Relaxed surfaces of Ga3AlN4 (Cm)

Miller indices refer to the conventional cell with roughly a = 11.8 Å, b = 3.2 Å, c = 5.5 Å, beta = 118.1°. A slab's termination, or an adsorbate's site, needn't be the most stable one. Unless it was free, the lattice is the bulk crystal's, which may come from another functional.

A (10-1) slab (4 Al, 12 Ga and 16 N atoms), relaxed in r2SCAN with the first 16 atoms held:
32
Lattice="3.1635 0 0 0 10.2787 0 0 0 23.1072" pbc="T T F"
N 1.582 0.638 9.716
Ga 1.582 2.582 9.714
N 1.582 5.826 9.708
Al 1.582 7.727 9.712
Ga 0 0 10.629
Ga 0 5.16 10.62
N 0 8.317 10.59
N 0 3.207 10.66
N 0 0.686 12.447
Al 0 2.588 12.451
N 0 5.777 12.454
Ga 0 7.722 12.452
N 1.582 3.178 13.328
Ga 1.582 0.02 13.358
Ga 1.582 5.139 13.367
N 1.582 8.347 13.399
N 0 5.779 6.948
N 0 0.718 7.005
Al 0 2.465 7.234
Ga 0 7.571 7.215
Ga 1.582 0.061 7.78
N 1.582 3.226 7.812
Ga 1.582 5.185 7.789
N 1.582 8.376 7.886
N 1.582 5.865 15.227
N 1.582 0.682 15.256
Ga 1.582 2.627 15.288
Al 1.582 7.759 15.261
Ga 0 5.047 15.875
Ga 0 10.123 15.874
N 0 8.325 16.004
N 0 3.254 16.095

A (010) slab (7 Al, 21 Ga and 28 N atoms), relaxed in r2SCAN:
56
Lattice="5.4769 0 0 0.0005 10.2787 0 0 0 23.4306" pbc="T T F"
N 1.852 4.482 6.919
N 5.465 1.909 7.029
N 0.016 7.036 6.976
N 1.826 9.547 6.96
Ga 0.188 0.093 7.158
Ga 1.663 2.674 7.17
Ga 0.167 5.223 7.157
Al 1.635 7.788 7.198
N 2.775 1.916 8.541
Al 4.55 2.534 8.519
N 4.558 4.435 8.532
Ga 2.753 5.122 8.491
Ga 4.539 7.68 8.503
N 4.559 9.619 8.533
Ga 2.743 10.244 8.49
N 2.694 7.078 8.557
N 5.426 1.953 10.139
Ga 1.814 2.546 10.145
N 1.834 4.493 10.121
Ga 5.473 5.114 10.143
N 0.017 7.066 10.131
N 1.824 9.587 10.125
Ga 0.001 10.269 10.141
Al 1.811 7.684 10.151
N 2.766 1.92 11.715
Al 4.556 2.539 11.715
N 4.555 4.442 11.715
Ga 2.734 5.126 11.715
N 2.695 7.087 11.715
Ga 4.557 7.684 11.715
N 4.558 9.629 11.715
Ga 2.723 10.244 11.715
N 5.426 1.953 13.292
Ga 1.814 2.546 13.286
N 1.834 4.493 13.31
Ga 5.473 5.114 13.287
N 0.017 7.066 13.3
Al 1.811 7.684 13.279
N 1.824 9.587 13.306
Ga 0.001 10.269 13.29
N 2.775 1.916 14.89
Al 4.55 2.534 14.912
N 4.558 4.435 14.899
Ga 2.753 5.122 14.94
N 2.694 7.078 14.873
Ga 4.539 7.68 14.928
N 4.559 9.619 14.897
Ga 2.743 10.244 14.941
Al 1.635 7.788 16.233
Ga 0.188 0.093 16.272
Ga 1.663 2.674 16.261
Ga 0.167 5.223 16.273
N 5.465 1.909 16.401
N 1.852 4.482 16.511
N 0.016 7.036 16.455
N 1.826 9.547 16.47

A (11-1) slab (4 Al, 12 Ga and 16 N atoms), relaxed in r2SCAN with the first 16 atoms held:
32
Lattice="6.0345 0 0 2.7197 5.3867 0 0 0 23.0905" pbc="T T F"
Ga 5.206 1.348 9.729
N 6.858 2.404 9.709
Ga 3.526 4.037 9.724
N 5.208 5.03 9.745
Ga 2.176 1.343 10.641
N 3.833 2.361 10.642
Al 6.548 4.034 10.64
N 8.165 5.034 10.638
N 6.029 3.752 12.449
N 1.659 0.991 12.484
Ga 4.376 2.695 12.468
Ga 8.732 5.384 12.464
N 4.617 0.995 13.378
Ga 7.381 2.69 13.38
N 3.004 3.708 13.381
Al 5.718 5.382 13.379
N 6.026 3.672 7.034
N 1.615 1.036 7.051
Ga 0.105 0.064 7.214
Ga 4.477 2.764 7.214
Al 7.345 2.671 7.827
N 2.931 3.664 7.846
Ga 5.69 5.357 7.807
N 4.618 0.989 7.851
N 5.174 5.07 15.212
Ga 5.141 1.334 15.305
N 6.825 2.329 15.274
Ga 3.516 4.011 15.307
Al 2.271 1.404 15.857
Ga 6.686 4.121 15.884
N 3.756 2.324 16.096
N 8.213 5.06 16.134

A (31-3) slab (7 Al, 21 Ga and 28 N atoms), relaxed in r2SCAN with the first 24 atoms held:
56
Lattice="7.5121 0 0 -0.4798 7.4966 0 0 0 23.4883" pbc="T T F"
N 4.843 5.193 10.132
N 5.707 0.752 10.16
N 1.332 1.399 10.193
Ga 0.416 3.116 10.164
Ga 3.516 3.75 10.166
N 1.747 4.534 10.166
Al 3.928 6.861 10.163
Ga 7.014 7.485 10.159
Al 2.409 1.239 11.744
Ga 5.496 1.864 11.74
N 3.709 2.627 11.741
Ga 5.93 4.991 11.746
Ga 1.517 5.624 11.747
N -0.251 6.408 11.747
N 2.845 7.068 11.714
N 6.846 3.274 11.775
Ga 7.511 0.002 13.329
N 5.742 0.787 13.328
N 1.326 1.446 13.295
Al 0.411 3.113 13.325
Ga 3.497 3.738 13.321
N 1.71 4.501 13.322
Ga 3.931 6.865 13.327
N 4.848 5.148 13.356
N 5.708 0.79 6.948
N 1.268 1.421 7.024
N 1.683 4.476 6.996
N 4.839 5.124 7.036
Ga 7.446 0.184 7.186
Al 0.597 3.077 7.223
Ga 3.441 3.948 7.183
Ga 4.143 6.829 7.195
Ga 2.413 1.226 8.54
Ga 5.494 1.869 8.527
N 6.819 3.312 8.544
Al 5.92 4.97 8.541
Ga 1.487 5.611 8.523
N 3.738 2.646 8.561
N -0.295 6.359 8.557
N 2.842 7.017 8.599
N 3.732 2.648 14.937
N 6.831 3.313 14.883
Al 5.927 4.97 14.943
N -0.292 6.361 14.921
Ga 2.403 1.231 14.957
Ga 5.497 1.878 14.965
Ga 1.481 5.606 14.959
N 2.826 7.02 14.951
Ga 7.416 0.176 16.301
Ga 0.614 3.083 16.299
Ga 3.466 3.963 16.304
Al 4.123 6.827 16.264
N 4.824 5.182 16.416
N 5.669 0.743 16.493
N 1.282 1.369 16.508
N 1.716 4.53 16.537
